Relaxed surfaces of GdLu3O6 (Pm)

Miller indices refer to the conventional cell with roughly a = 13.8 Å, b = 3.4 Å, c = 8.5 Å, beta = 100.2°. A slab's termination, or an adsorbate's site, needn't be the most stable one. Unless it was free, the lattice is the bulk crystal's, which may come from another functional.

A (20-1) slab (6 Gd, 18 Lu and 36 O atoms, net moment 14 μB), relaxed in r2SCAN with the first 24 atoms held:
60
Lattice="3.4187 0 0 0 19.8618 0 0 0 25.9767" pbc="T T F"
O 0 8.255 11.169
Gd 1.709 9.688 11.276
O 1.709 18.191 11.273
Gd 0 19.643 11.335
Lu 1.709 2.901 11.52
Lu 0 6.059 11.461
Lu 0 12.832 11.457
Lu 1.709 15.982 11.505
O 1.709 4.911 12.26
O 0 14.822 12.289
O 0 1.946 12.428
O 1.709 11.866 12.359
O 1.709 9.385 13.549
O 0 6.45 13.639
O 0 19.38 13.605
O 1.709 16.387 13.671
Lu 1.709 5.269 14.414
Lu 0 8.434 14.471
Lu 0 15.232 14.458
Lu 1.709 18.389 14.485
Lu 0 1.64 14.628
O 1.709 3.024 14.649
Gd 1.709 11.571 14.627
O 0 13.023 14.705
O 1.709 2.644 7.841
O 0 5.886 7.808
O 0 12.525 7.803
O 1.709 15.731 7.766
Lu 1.709 4.772 8.472
Lu 0 14.643 8.461
Lu 1.709 11.564 8.639
Lu 0 1.699 8.694
O 1.709 9.169 8.7
O 0 19.199 8.718
Gd 1.709 17.732 8.833
Lu 0 7.795 8.881
O 1.709 6.446 9.947
O 0 3.714 10.02
O 1.709 13.61 9.983
O 0 16.339 9.955
O 0 11.026 10.195
O 1.709 1.12 10.252
O 1.709 0.366 15.682
O 0 10.243 15.713
O 1.709 7.657 15.944
O 0 17.606 15.949
O 0 4.918 15.954
O 1.709 14.878 16.01
Gd 1.709 3.535 17.073
Gd 0 13.49 17.131
O 0 2.085 17.202
Lu 0 19.645 17.249
Lu 1.709 9.686 17.278
O 1.709 12.022 17.259
Lu 0 6.62 17.454
Lu 1.709 16.579 17.49
O 1.709 5.531 18.146
O 0 8.73 18.118
O 1.709 18.703 18.105
O 0 15.498 18.191

A (401) slab (12 Gd, 36 Lu and 72 O atoms, net moment 28 μB), relaxed in r2SCAN with the first 52 atoms held:
120
Lattice="3.4187 0 0 0 39.0586 0 0 0 27.1711" pbc="T T F"
O 1.709 13.556 11.399
O 0 17.351 11.386
O 0 33.041 11.442
O 1.709 36.857 11.468
Lu 0 11.974 11.768
Lu 1.709 31.478 11.816
Lu 1.709 18.575 11.894
Lu 0 38.102 11.922
Gd 1.709 5.769 12.01
Lu 0 25.299 12.01
O 1.709 0.706 12.077
Gd 0 15.193 12.139
O 0 20.248 12.054
Lu 1.709 21.953 12.229
Gd 1.709 34.679 12.187
Lu 0 2.366 12.257
Lu 1.709 8.989 12.38
Lu 0 28.475 12.393
O 1.709 3.599 12.733
O 0 7.405 12.743
O 0 23.186 12.693
O 1.709 26.889 12.718
O 0 10.2 13.083
O 1.709 29.695 13.078
O 1.709 15.77 13.473
O 0 35.208 13.523
O 0 13.16 13.648
O 1.709 32.668 13.735
O 1.709 18.715 14.051
O 0 38.218 14.071
O 0 1.935 14.421
O 1.709 5.751 14.447
O 1.709 21.509 14.378
O 0 25.303 14.365
Lu 0 19.927 14.747
Lu 1.709 0.372 14.795
Lu 0 6.996 14.901
Lu 1.709 26.528 14.873
Gd 1.709 13.722 14.99
O 0 28.201 15.033
Lu 0 33.252 14.989
O 1.709 8.659 15.056
Gd 0 23.146 15.118
Gd 1.709 3.574 15.166
Lu 0 10.319 15.236
Lu 1.709 29.905 15.209
Lu 1.709 16.942 15.36
Lu 0 36.428 15.372
O 1.709 11.552 15.712
O 0 15.358 15.722
O 0 31.139 15.672
O 1.709 34.842 15.697
O 1.709 2.789 8.177
O 1.709 16.168 8.238
O 0 22.304 8.184
O 0 35.553 8.173
O 1.709 5.725 8.427
O 0 9.419 8.478
O 0 25.208 8.477
O 1.709 28.905 8.526
Lu 0 4.024 8.756
Lu 1.709 23.531 8.79
Lu 1.709 10.606 8.938
O 0 12.35 9.02
Lu 0 30.097 8.967
O 1.709 31.844 9.038
Gd 1.709 36.582 9.036
Lu 0 17.068 9.09
Gd 0 7.196 9.16
Lu 1.709 14.049 9.238
Gd 1.709 26.679 9.212
Lu 0 33.515 9.27
Lu 1.709 1.13 9.48
O 1.709 18.966 9.522
Lu 0 20.631 9.468
O 0 38.526 9.527
O 0 15.102 9.928
O 1.709 34.587 9.967
O 1.709 21.747 10.146
O 0 2.246 10.161
O 1.709 7.803 10.546
O 0 27.261 10.587
O 0 5.179 10.687
O 1.709 24.702 10.774
O 1.709 10.753 11.029
O 0 30.254 11.051
O 0 18.162 16.1
O 1.709 37.663 16.103
O 1.709 23.749 16.441
O 0 4.112 16.5
O 1.709 1.538 16.641
O 0 21.11 16.588
O 0 7.072 17.006
O 1.709 26.672 16.973
O 0 33.366 17.14
O 1.709 13.819 17.207
O 0 9.852 17.64
Lu 0 27.788 17.64
O 1.709 29.454 17.594
Lu 1.709 8.182 17.698
Lu 0 2.161 17.927
Lu 0 14.896 17.89
Lu 1.709 34.437 17.856
Gd 1.709 21.73 17.97
Gd 1.709 11.815 18.136
O 1.709 16.579 18.103
Gd 0 31.386 18.094
O 0 36.132 18.069
Lu 0 18.332 18.186
Lu 1.709 37.913 18.174
Lu 0 5.264 18.416
Lu 1.709 24.9 18.376
O 0 0.044 18.631
O 1.709 3.531 18.703
O 1.709 19.51 18.657
O 0 23.199 18.702
O 1.709 6.502 18.986
O 0 12.842 18.994
O 0 26.135 18.954
O 1.709 32.42 18.957

A (30-1) slab (9 Gd, 27 Lu and 54 O atoms, net moment 21 μB), relaxed in r2SCAN with the first 50 atoms held:
90
Lattice="3.4187 0 0 0 26.6615 0 0 0 30.687" pbc="T T F"
Lu 1.709 10.177 11.994
O 0 19.963 12.02
O 1.709 14.382 12.054
Gd 0 24.876 12.149
O 1.709 5.045 12.208
Lu 0 13.252 12.745
Lu 1.709 1.217 13.015
O 0 9.495 13.45
Gd 1.709 16.278 13.587
O 0 0.086 13.691
Lu 0 4.311 13.651
O 1.709 21.186 13.712
O 0 6.518 13.849
O 1.709 12.094 13.95
O 0 17.677 13.982
O 1.709 3.016 14.178
Lu 0 19.887 14.227
Gd 1.709 7.892 14.268
O 0 24.12 14.306
O 0 14.686 14.41
Lu 1.709 22.961 14.947
Lu 0 10.92 15.136
O 1.709 19.19 15.695
O 1.709 9.779 15.803
Lu 0 25.965 15.77
O 0 4.214 15.862
Lu 1.709 13.982 15.875
O 1.709 0.649 16.094
O 1.709 16.188 16.134
O 0 21.793 16.156
Lu 1.709 2.892 16.359
O 1.709 7.097 16.419
O 0 12.678 16.385
Gd 0 17.591 16.514
O 1.709 24.421 16.572
Lu 0 5.967 17.11
Lu 1.709 20.594 17.38
O 0 2.21 17.815
Gd 1.709 8.993 17.951
Lu 0 23.687 18.016
O 1.709 13.901 18.077
O 0 19.463 18.056
O 0 25.894 18.213
O 1.709 4.809 18.314
O 0 10.392 18.347
O 1.709 22.392 18.543
Gd 1.709 0.607 18.632
Lu 0 12.601 18.591
O 0 16.835 18.67
O 0 7.4 18.774
O 1.709 21.95 7.838
Lu 0 20.81 8.487
Gd 1.709 23.696 9.304
O 1.709 1.788 9.352
O 1.709 19.589 9.535
O 0 25.104 9.457
Lu 0 0.707 10.002
O 0 4.935 10.003
O 0 22.068 10.112
Lu 1.709 3.725 10.424
Lu 0 18.252 10.814
O 1.709 26.409 11.383
Lu 0 6.551 11.487
O 0 11.302 11.477
O 1.709 17.335 11.488
Lu 1.709 21.255 11.525
O 1.709 7.91 11.584
O 0 2.334 11.72
O 1.709 23.492 11.684
Lu 1.709 15.648 19.299
Lu 0 3.529 19.624
O 1.709 11.89 20.028
O 1.709 2.32 20.093
Lu 1.709 6.564 20.148
Lu 0 18.602 20.058
O 0 23.556 20.236
O 0 14.553 20.541
O 1.709 19.968 20.455
O 1.709 8.837 20.624
O 0 5.431 20.742
Lu 1.709 22.384 20.708
Gd 0 10.308 20.817
O 1.709 17.172 20.859
Lu 1.709 13.23 21.839
O 0 12.021 22.295
Lu 0 16.263 22.272
O 0 21.419 22.264
O 0 18.45 22.712
Gd 1.709 19.935 22.696
O 1.709 15.152 22.904
